Relaxed structures: P-4m2 Si3Ge(112) [diamond structure (110)] on R-3 ZnSnF6(01-12)

2 cells of Si3Ge(112) on 3 of ZnSnF6(01-12), with [1-10] along [01-1-1]; the film is strained by +0.3% and −3.3% in the plane and +0.6% along its normal. The learned potential PET-MAD placed the film on the substrate, for up to three pairs of terminations. DFT then relaxed up to 6 Å on each side of the interface, with the rest of the substrate held and the rest of the film rigid, and the same atoms of each slab alone.

The interface (F90Ge24H8Si72Sn15Zn15), relaxed in r2SCAN+rVV10:
224
Lattice="0 5.4848 0 -15.0001 0 0 0 0 56" pbc="T T F"
F -11.791 4.758 6.873
F -6.791 4.758 6.873
F -1.791 4.758 6.873
F -13.511 2.898 8.124
F -8.511 2.898 8.124
F -3.511 2.898 8.124
F -14.153 0.159 8.181
F -9.153 0.159 8.181
F -4.153 0.159 8.181
Sn -12.523 4.571 8.616
Sn -7.523 4.571 8.616
Sn -2.523 4.571 8.616
Zn -14.989 1.805 8.817
Zn -9.989 1.805 8.817
Zn -4.989 1.805 8.817
F -11.631 0.788 9.21
F -6.631 0.788 9.21
F -1.631 0.788 9.21
F -10.963 3.456 9.198
F -5.963 3.456 9.198
F -0.963 3.456 9.198
F -13.174 4.374 10.489
F -8.174 4.374 10.489
F -3.174 4.374 10.489
F -14.212 1.616 10.632
F -9.212 1.616 10.632
F -4.212 1.616 10.632
F -11.593 2.421 11.87
F -6.593 2.421 11.87
F -1.593 2.421 11.87
F -10.874 5.192 11.865
F -5.874 5.192 11.865
F -0.874 5.192 11.865
Sn -10 1.39 12.421
Sn -5 1.39 12.421
Sn 0 1.39 12.421
Zn -12.5 4.132 12.421
Zn -7.5 4.132 12.421
Zn -2.5 4.132 12.421
F -13.391 0.372 12.963
F -8.391 0.372 12.963
F -3.391 0.372 12.963
F -14.13 3.082 12.968
F -9.13 3.082 12.968
F -4.13 3.082 12.968
F -10.739 1.165 14.244
F -5.739 1.165 14.244
F -0.739 1.165 14.244
F -11.761 3.894 14.281
F -6.761 3.894 14.281
F -1.761 3.894 14.281
F -13.37 1.977 15.556
F -8.37 1.977 15.556
F -3.37 1.977 15.556
F -14.109 4.687 15.562
F -9.109 4.687 15.562
F -4.109 4.687 15.562
Zn -10 0.927 16.103
Zn -5 0.927 16.103
Zn 0 0.927 16.103
Sn -12.5 3.669 16.103
Sn -7.5 3.669 16.103
Sn -2.5 3.669 16.103
F -10.891 2.651 16.645
F -5.891 2.651 16.645
F -0.891 2.651 16.645
F -11.63 5.361 16.65
F -6.63 5.361 16.65
F -1.63 5.361 16.65
F -13.239 3.444 17.926
F -8.239 3.444 17.926
F -3.239 3.444 17.926
F -14.261 0.689 17.962
F -9.261 0.689 17.962
F -4.261 0.689 17.962
F -11.609 1.481 19.243
F -6.609 1.481 19.243
F -1.609 1.481 19.243
F -10.87 4.256 19.238
F -5.87 4.256 19.238
F -0.87 4.256 19.238
Zn -12.513 3.207 19.708
Zn -7.514 3.213 19.694
Sn -10.007 0.46 19.808
Sn -5.01 0.458 19.81
Sn -0.006 0.459 19.818
Zn -2.509 3.204 19.762
F -14.124 2.15 20.34
F -9.102 2.147 20.34
F -4.12 2.144 20.335
F -13.389 4.919 20.309
F -8.379 4.927 20.298
F -3.384 4.926 20.311
F -11.712 2.968 21.491
F -6.702 2.963 21.468
F -10.675 0.251 21.621
F -1.851 2.888 21.65
F -0.582 0.228 21.701
F -5.659 0.256 21.66
F -9.267 3.761 22.846
F -8.413 1.021 22.915
F -13.371 1.145 23.104
F -14.104 3.705 23.11
F -4.138 3.898 23.065
F -3.516 1.058 23.192
Sn -7.609 2.769 23.169
Sn -12.367 2.81 23.302
Sn -2.585 2.758 23.463
F -6.953 4.515 23.723
F -10.749 1.829 23.773
F -5.97 1.955 23.847
F -11.715 4.587 23.769
Zn -14.875 5.458 23.813
Zn -5.179 5.481 23.845
Zn -9.872 5.409 23.902
F -1.568 4.359 23.986
F -1.015 1.721 24.109
F -8.179 2.679 25.218
F -12.368 2.734 25.43
F -3.654 2.722 25.372
Ge -13.76 0.114 26.241
Si -9.913 0.317 26.299
Ge -5.942 0.372 26.255
Si -2.454 0.124 26.451
Si -11.911 1.551 26.643
Si -7.976 1.59 26.573
Si -4.07 1.723 26.763
Si -0.618 1.302 27.033
Si -9.921 4.46 28.275
Si -6.084 4.586 28.334
Si -11.778 3.045 28.448
Ge -7.961 3.128 28.382
Si -13.618 4.464 28.382
Ge -0.524 3.118 28.494
Si -4.258 3.176 28.534
Si -2.394 4.521 28.502
Si -13.619 0.327 30.338
Ge -9.873 0.311 30.307
Si -6.154 0.356 30.342
Ge -2.386 0.38 30.43
Si -11.764 1.728 30.382
Si -0.469 1.724 30.432
Si -7.997 1.771 30.363
Si -4.301 1.752 30.389
Ge -11.771 3.103 32.332
Si -8.005 3.093 32.317
Ge -4.271 3.103 32.332
Si -0.505 3.093 32.317
Si -13.664 4.512 32.309
Si -9.86 4.485 32.34
Si -6.164 4.512 32.309
Si -2.36 4.485 32.34
Ge -13.637 0.36 34.283
Si -9.871 0.351 34.268
Ge -6.137 0.36 34.283
Si -2.371 0.351 34.268
Si -11.726 1.742 34.291
Si -4.226 1.742 34.291
Si -8.03 1.77 34.259
Si -0.53 1.77 34.259
Si -11.737 3.093 36.219
Ge -8.003 3.103 36.234
Si -4.237 3.093 36.219
Ge -0.503 3.103 36.234
Si -13.592 4.485 36.242
Si -9.896 4.512 36.21
Si -6.092 4.485 36.242
Si -2.396 4.512 36.21
Si -13.603 0.351 38.17
Ge -9.869 0.36 38.185
Si -6.103 0.351 38.17
Ge -2.369 0.36 38.185
Si -7.958 1.742 38.193
Si -0.458 1.742 38.193
Si -11.762 1.77 38.161
Si -4.262 1.77 38.161
Ge -11.736 3.103 40.136
Si -7.97 3.093 40.121
Ge -4.236 3.103 40.136
Si -0.47 3.093 40.121
Si -13.629 4.512 40.112
Si -9.825 4.485 40.144
Si -6.129 4.512 40.112
Si -2.325 4.485 40.144
Ge -13.602 0.36 42.087
Si -9.836 0.351 42.072
Ge -6.102 0.36 42.087
Si -2.336 0.351 42.072
Si -11.691 1.742 42.095
Si -4.191 1.742 42.095
Si -7.995 1.77 42.063
Si -0.495 1.77 42.063
Si -11.717 3.09 44.017
Ge -7.98 3.102 44.033
Si -4.217 3.09 44.017
Ge -0.48 3.102 44.033
Si -13.571 4.486 44.045
Si -9.875 4.503 44.003
Si -6.07 4.486 44.045
Si -2.375 4.503 44.003
Ge -9.858 0.346 45.983
Ge -2.358 0.346 45.983
Si -13.596 0.353 45.959
Si -6.096 0.353 45.959
Si -7.952 1.74 45.987
Si -0.452 1.74 45.987
Si -11.748 1.76 45.952
Si -4.248 1.76 45.952
Ge -11.747 3.108 47.906
Si -7.961 3.099 47.89
Ge -4.247 3.108 47.906
Si -0.461 3.099 47.89
Si -13.627 4.511 47.887
Si -9.83 4.455 47.924
Si -6.127 4.511 47.887
Si -2.329 4.455 47.924
H -11.781 2.187 49.135
H -7.926 2.232 49.109
H -4.281 2.187 49.135
H -0.426 2.232 49.109
H -9.83 5.349 49.12
H -2.33 5.349 49.12
H -13.639 5.392 49.094
H -6.138 5.392 49.094

The strained slab of P-4m2 Si3Ge(112) [diamond structure (110)] alone (Ge24H8Si72), relaxed in r2SCAN+rVV10:
104
Lattice="0 5.4848 0 -15.0001 0 0 0 0 38.4" pbc="T T F"
Ge -13.597 0.033 7.654
Ge -6.097 0.034 7.654
Si -9.895 0.175 7.897
Si -2.395 0.175 7.897
Si -7.947 1.222 8.553
Si -0.447 1.222 8.552
Si -11.799 1.283 8.586
Si -4.298 1.284 8.587
Si -9.895 4.449 9.919
Si -2.395 4.449 9.919
Si -11.782 3.092 10.035
Ge -7.972 3.074 10.007
Si -4.282 3.093 10.035
Ge -0.472 3.074 10.006
Si -13.606 4.553 9.952
Si -6.106 4.554 9.952
Ge -9.876 0.283 11.937
Ge -2.376 0.284 11.937
Si -13.628 0.32 11.951
Si -6.128 0.32 11.952
Si -11.768 1.717 11.96
Si -7.987 1.714 11.988
Si -4.267 1.718 11.96
Si -0.487 1.714 11.987
Ge -11.763 3.066 13.927
Si -7.997 3.057 13.911
Ge -4.263 3.066 13.927
Si -0.497 3.057 13.911
Si -9.852 4.448 13.935
Si -2.352 4.448 13.935
Si -13.656 4.476 13.903
Si -6.156 4.476 13.903
Ge -13.629 0.324 15.877
Si -9.863 0.314 15.862
Ge -6.129 0.324 15.877
Si -2.363 0.314 15.862
Si -11.718 1.706 15.886
Si -8.022 1.734 15.854
Si -4.218 1.706 15.886
Si -0.522 1.734 15.854
Si -11.729 3.057 17.813
Ge -7.995 3.066 17.828
Si -4.229 3.057 17.813
Ge -0.495 3.066 17.828
Si -13.584 4.448 17.836
Si -6.084 4.448 17.836
Si -9.888 4.476 17.805
Si -2.388 4.476 17.805
Si -13.595 0.314 19.764
Ge -9.861 0.324 19.779
Si -6.096 0.314 19.764
Ge -2.361 0.324 19.779
Si -11.755 1.734 19.756
Si -7.95 1.706 19.787
Si -4.255 1.734 19.756
Si -0.451 1.706 19.787
Ge -11.728 3.066 21.73
Si -7.962 3.057 21.715
Ge -4.228 3.066 21.73
Si -0.462 3.057 21.715
Si -9.817 4.448 21.738
Si -2.317 4.448 21.738
Si -13.621 4.476 21.707
Si -6.121 4.476 21.707
Ge -13.594 0.324 23.681
Si -9.828 0.314 23.666
Ge -6.094 0.324 23.681
Si -2.328 0.314 23.666
Si -11.683 1.706 23.689
Si -7.987 1.734 23.657
Si -4.183 1.706 23.689
Si -0.487 1.734 23.657
Si -11.709 3.054 25.611
Ge -7.972 3.066 25.627
Si -4.209 3.054 25.611
Ge -0.472 3.066 25.627
Si -13.563 4.45 25.639
Si -6.062 4.45 25.639
Si -9.867 4.466 25.597
Si -2.367 4.466 25.597
Si -11.741 1.724 27.547
Si -4.24 1.724 27.547
Si -13.588 0.317 27.553
Ge -9.85 0.309 27.577
Si -6.088 0.317 27.553
Ge -2.35 0.309 27.577
Si -7.944 1.704 27.582
Si -0.444 1.704 27.582
Ge -11.739 3.072 29.5
Si -7.953 3.062 29.485
Ge -4.239 3.072 29.5
Si -0.453 3.062 29.485
Si -9.822 4.418 29.518
Si -2.321 4.418 29.518
Si -13.619 4.475 29.481
Si -6.119 4.475 29.481
H -11.773 2.151 30.73
H -7.918 2.196 30.704
H -4.273 2.151 30.73
H -0.418 2.196 30.704
H -9.822 5.312 30.714
H -2.322 5.312 30.714
H -13.631 5.356 30.689
H -6.131 5.356 30.689
